Relaxed point defects in Li2PbO2 (C2/c)

Each is one defect in a periodic cell, named by the atoms that it adds and removes. Nearby atoms may have rearranged, and its site needn't be the most stable one. Unless it was free, the lattice is the bulk crystal's, which may come from another functional.

F in place of one O atom (FLi32O31Pb16, charge +1), loosely relaxed in r2SCAN:
80
Lattice="1.8872 7.2978 -5.9996 1.8872 -7.2978 -5.9996 -10.8448 0 -0.1849" pbc="T T T"
O -0.131 0.02 -11.592
Li -4.767 0.024 -11.441
Pb 3.224 0.954 -10.659
Pb -2.116 -0.881 -10.588
Li -4.899 -1.801 -9.855
Li -4.821 1.845 -9.881
Li 0.515 0.039 -9.731
O -4.103 0.014 -9.596
O 1.337 -1.794 -9.48
O 1.343 1.848 -9.487
O -6.496 -1.858 -8.689
O -1.063 -3.674 -8.588
O -1.065 -0.022 -8.59
F -6.22 1.79 -8.603
O -1.073 3.634 -8.605
Li -5.67 -3.691 -8.438
Li -5.632 -0.105 -8.435
Li -0.31 1.792 -8.376
Li -5.671 3.65 -8.418
Li -0.264 -1.863 -8.337
Pb -8.473 -0.934 -7.685
Pb -3.059 -2.764 -7.592
Pb -3.039 0.878 -7.582
Pb -3.07 4.544 -7.594
Pb 2.375 -4.579 -7.549
Pb 2.213 2.695 -7.419
Li -5.86 -5.521 -6.832
Li -5.854 -1.88 -6.829
Li -5.799 1.792 -6.751
Li -5.86 5.44 -6.831
Li -0.425 -3.697 -6.745
Li -0.419 -0.036 -6.744
Li -0.497 3.638 -6.743
O -5.06 -3.682 -6.586
O -5.058 -0.025 -6.589
O -5.058 3.635 -6.586
O 0.346 -5.543 -6.504
O 0.404 -1.844 -6.486
O 0.347 1.852 -6.499
O 0.382 5.446 -6.498
O -7.471 -5.453 -5.685
O -7.458 -1.806 -5.701
O -7.459 1.837 -5.719
O -7.463 5.491 -5.7
O -2.01 -3.626 -5.605
O -2.002 0.026 -5.602
O -2.029 3.69 -5.584
Li -1.269 -5.443 -5.354
Li -6.653 -3.606 -5.443
Li -1.208 -1.781 -5.353
Li -6.652 0.027 -5.448
Li -6.643 3.695 -5.45
Li -1.227 1.878 -5.335
Li -1.214 5.519 -5.331
Pb -9.425 -2.711 -4.692
Pb -9.429 4.594 -4.668
Pb -4.004 -4.507 -4.603
Pb -4.01 -0.874 -4.596
Pb -9.439 0.935 -4.639
Pb -3.996 2.765 -4.579
Li -6.792 1.865 -3.854
Li -1.368 -3.607 -3.761
Li -6.801 -1.781 -3.85
Li -1.379 0.036 -3.754
Li -1.375 3.699 -3.742
O -6.009 -3.625 -3.594
O -6.008 0.025 -3.597
O -5.994 3.667 -3.596
O -0.554 -1.81 -3.498
O -0.56 1.845 -3.49
O -8.393 -1.846 -2.699
O -8.392 1.803 -2.699
O -2.97 -0.03 -2.62
Li -2.156 -1.875 -2.366
Li -7.573 -0.052 -2.434
Li -2.166 1.772 -2.36
Pb -4.966 0.893 -1.609
Pb 0.474 -0.933 -1.519
Li -2.376 -0.08 -0.791
O -6.949 -0.023 -0.588

F in place of one O atom (FLi32O31Pb16, charge -1), loosely relaxed in r2SCAN:
80
Lattice="1.8872 7.2978 -5.9996 1.8872 -7.2978 -5.9996 -10.8448 0 -0.1849" pbc="T T T"
O -0.217 0.01 -11.647
Li -4.811 0.017 -11.422
Pb 3.153 0.972 -10.662
Pb -2.149 -0.897 -10.6
Li -4.736 1.838 -9.879
Li -4.852 -1.81 -9.8
Li 0.449 0.058 -9.787
O 1.149 1.871 -9.669
O 1.269 -1.758 -9.574
O -4.05 0.008 -9.576
O -6.392 -1.863 -8.689
O -1.06 -3.658 -8.607
O -1.088 -0.015 -8.592
F -5.971 1.8 -8.554
O -1.082 3.658 -8.612
Li -5.672 -3.693 -8.425
Li -0.272 -1.85 -8.352
Li -5.604 -0.096 -8.42
Li -0.325 1.814 -8.397
Li -5.595 3.646 -8.401
Pb -8.455 -4.731 -7.725
Pb -8.452 -1.09 -7.726
Pb -3.067 -2.73 -7.598
Pb -3.034 0.915 -7.583
Pb -3.032 4.553 -7.58
Pb 2.309 2.384 -7.517
Li -5.861 -5.522 -6.802
Li -5.85 -1.875 -6.802
Li -0.423 3.64 -6.754
Li -5.847 5.435 -6.805
Li -0.443 -3.684 -6.749
Li -0.408 -0.032 -6.747
Li -5.781 1.798 -6.691
O -5.059 -3.673 -6.568
O -5.047 -0.021 -6.554
O 0.253 -5.539 -6.497
O 0.304 -1.855 -6.474
O 0.322 1.839 -6.506
O -5.034 3.65 -6.539
O 0.218 5.48 -6.459
O -2.08 -3.612 -5.659
O -7.435 -5.435 -5.598
O -7.402 -1.799 -5.605
O -2.033 0.049 -5.627
O -7.388 1.861 -5.559
O -2.044 3.662 -5.61
O -7.381 5.492 -5.559
Li -1.363 -5.434 -5.434
Li -6.647 -3.602 -5.409
Li -1.263 -1.771 -5.4
Li -6.646 0.027 -5.4
Li -1.221 1.881 -5.365
Li -6.643 3.686 -5.399
Li -1.288 5.519 -5.351
Pb -9.424 -2.684 -4.695
Pb -9.418 4.605 -4.716
Pb -3.997 -4.535 -4.6
Pb -3.992 -0.895 -4.594
Pb -9.396 0.936 -4.65
Pb -3.983 2.746 -4.575
Li -1.382 -3.594 -3.798
Li -6.727 -1.793 -3.82
Li -1.352 0.043 -3.772
Li -6.749 1.857 -3.785
Li -1.361 3.71 -3.766
O -5.924 -3.623 -3.578
O -0.639 -1.785 -3.628
O -5.961 0.01 -3.554
O -0.589 1.869 -3.554
O -5.943 3.646 -3.54
O -8.249 -1.882 -2.718
O -8.327 1.797 -2.68
O -2.974 0.002 -2.637
Li -2.17 -1.85 -2.384
Li -7.596 -0.074 -2.422
Li -2.167 1.782 -2.375
Pb -4.988 0.899 -1.608
Pb 0.464 -1.325 -1.513
Li -2.396 -0.072 -0.796
O -6.964 -0.016 -0.567

F in place of one O atom (FLi32O31Pb16, charge -2, atomic moments summing to 0.6 μB), loosely relaxed in r2SCAN:
80
Lattice="1.8872 7.2978 -5.9996 1.8872 -7.2978 -5.9996 -10.8448 0 -0.1849" pbc="T T T"
O -0.219 0.005 -11.649
Li -4.798 0.025 -11.453
Pb -2.151 -0.919 -10.611
Pb 3.171 1.181 -10.57
Li -4.732 1.835 -9.895
Li -4.837 -1.81 -9.817
Li 0.435 0.054 -9.777
O 1.184 -1.768 -9.563
O -4.047 0.01 -9.587
O 1.024 1.87 -9.625
O -6.341 -1.857 -8.663
O -1.083 -3.681 -8.614
O -1.135 -0.023 -8.598
O -1.136 3.649 -8.612
F -5.915 1.782 -8.512
Li -5.668 -3.685 -8.442
Li -0.318 -1.856 -8.366
Li -5.595 -0.102 -8.419
Li -0.388 1.807 -8.386
Li -5.595 3.632 -8.395
Pb -8.438 -4.753 -7.686
Pb -8.467 -1.145 -7.727
Pb -3.068 -2.722 -7.595
Pb -3.049 0.916 -7.58
Pb -3.048 4.571 -7.572
Pb 2.277 2.34 -7.538
Li -5.8 -5.518 -6.826
Li -0.451 -3.687 -6.753
Li -5.816 -1.869 -6.807
Li -0.43 -0.045 -6.76
Li -0.439 3.627 -6.759
Li -5.816 5.429 -6.804
Li -5.766 1.793 -6.676
O -5.017 -3.668 -6.585
O 0.235 -5.529 -6.506
O 0.247 -1.858 -6.523
O -5.017 -0.025 -6.547
O 0.287 1.828 -6.525
O -5.016 3.633 -6.533
O 0.171 5.447 -6.519
O -7.31 -5.433 -5.662
O -2.09 -3.617 -5.657
O -7.326 -1.802 -5.616
O -2.042 0.051 -5.62
O -7.356 1.849 -5.571
O -2.055 3.646 -5.609
O -7.314 5.488 -5.594
Li -1.366 -5.442 -5.419
Li -6.611 -3.601 -5.428
Li -1.272 -1.779 -5.395
Li -6.631 0.018 -5.407
Li -1.227 1.871 -5.359
Li -6.646 3.68 -5.411
Li -1.305 5.51 -5.361
Pb -9.421 -2.604 -4.676
Pb -9.392 0.991 -4.654
Pb -3.991 -4.543 -4.607
Pb -3.985 -0.903 -4.589
Pb -3.981 2.739 -4.572
Pb 1.412 4.754 -4.529
Li -1.422 -3.595 -3.782
Li -6.714 -1.804 -3.818
Li -1.364 0.039 -3.761
Li -6.734 1.85 -3.791
Li -1.364 3.704 -3.758
O -5.922 -3.631 -3.58
O -0.72 -1.793 -3.602
O -5.947 0.008 -3.557
O -0.606 1.86 -3.548
O -5.936 3.641 -3.546
O -8.207 -1.89 -2.674
O -8.305 1.79 -2.683
O -2.986 0.012 -2.628
Li -2.217 -1.847 -2.382
Li -7.572 -0.083 -2.417
Li -2.162 1.784 -2.365
Pb -4.96 0.894 -1.606
Pb 0.452 -1.343 -1.51
Li -2.358 -0.065 -0.762
O -6.924 -0.021 -0.575

F in place of one O atom (FLi32O31Pb16, atomic moments summing to 0.6 μB), loosely relaxed in r2SCAN:
80
Lattice="1.8872 7.2978 -5.9996 1.8872 -7.2978 -5.9996 -10.8448 0 -0.1849" pbc="T T T"
O -0.175 0.002 -11.639
Li -4.794 0.016 -11.434
Pb -2.136 -0.894 -10.6
Pb 3.183 0.975 -10.647
Li -4.771 1.835 -9.891
Li -4.886 -1.811 -9.839
Li 0.466 0.049 -9.775
O -4.073 -0.001 -9.596
O 1.203 1.857 -9.614
O 1.305 -1.769 -9.534
O -6.446 -1.859 -8.692
O -1.06 -3.664 -8.599
O -1.083 -0.028 -8.592
F -6.041 1.78 -8.572
O -1.079 3.647 -8.609
Li -5.672 -3.69 -8.43
Li -5.605 -0.105 -8.425
Li -0.329 1.797 -8.393
Li -5.628 3.63 -8.402
Li -0.264 -1.856 -8.344
Pb -8.465 -4.611 -7.72
Pb -8.458 -0.991 -7.716
Pb -3.062 -2.761 -7.599
Pb -3.035 0.882 -7.58
Pb -3.045 4.54 -7.582
Pb 2.28 2.473 -7.48
Li -5.859 -5.524 -6.815
Li -0.434 -3.688 -6.75
Li -5.855 -1.878 -6.812
Li -0.436 3.626 -6.754
Li -5.857 5.422 -6.814
Li -0.412 -0.041 -6.744
Li -5.783 1.784 -6.708
O -5.059 -3.675 -6.576
O -5.047 -0.034 -6.561
O -5.044 3.638 -6.551
O 0.315 -5.546 -6.514
O 0.353 -1.855 -6.473
O 0.335 1.828 -6.505
O 0.322 5.472 -6.483
O -7.456 -5.448 -5.661
O -2.045 -3.613 -5.635
O -7.433 -1.803 -5.645
O -2.013 0.033 -5.609
O -7.409 1.842 -5.6
O -2.019 3.668 -5.601
O -7.435 5.486 -5.647
Li -1.322 -5.441 -5.409
Li -6.648 -3.602 -5.425
Li -1.227 -1.778 -5.365
Li -6.644 0.022 -5.409
Li -6.651 3.675 -5.422
Li -1.211 1.874 -5.345
Li -1.239 5.515 -5.35
Pb -9.404 0.936 -4.653
Pb -3.997 -4.523 -4.606
Pb -3.995 -0.885 -4.588
Pb -3.987 2.766 -4.57
Pb 1.419 -2.711 -4.508
Pb 1.421 4.588 -4.533
Li -1.373 -3.61 -3.778
Li -6.777 -1.798 -3.824
Li -1.363 0.038 -3.761
Li -6.769 1.855 -3.801
Li -1.365 3.708 -3.754
O -5.968 -3.624 -3.587
O -5.989 -0.002 -3.558
O -5.971 3.656 -3.565
O -0.582 -1.803 -3.542
O -0.565 1.854 -3.505
O -8.346 -1.879 -2.694
O -8.372 1.793 -2.673
O -2.967 -0.016 -2.629
Li -2.156 -1.869 -2.372
Li -7.585 -0.073 -2.417
Li -2.165 1.778 -2.371
Pb -4.978 0.89 -1.605
Pb 0.472 -1.075 -1.518
Li -2.381 -0.076 -0.798
O -6.961 -0.028 -0.573
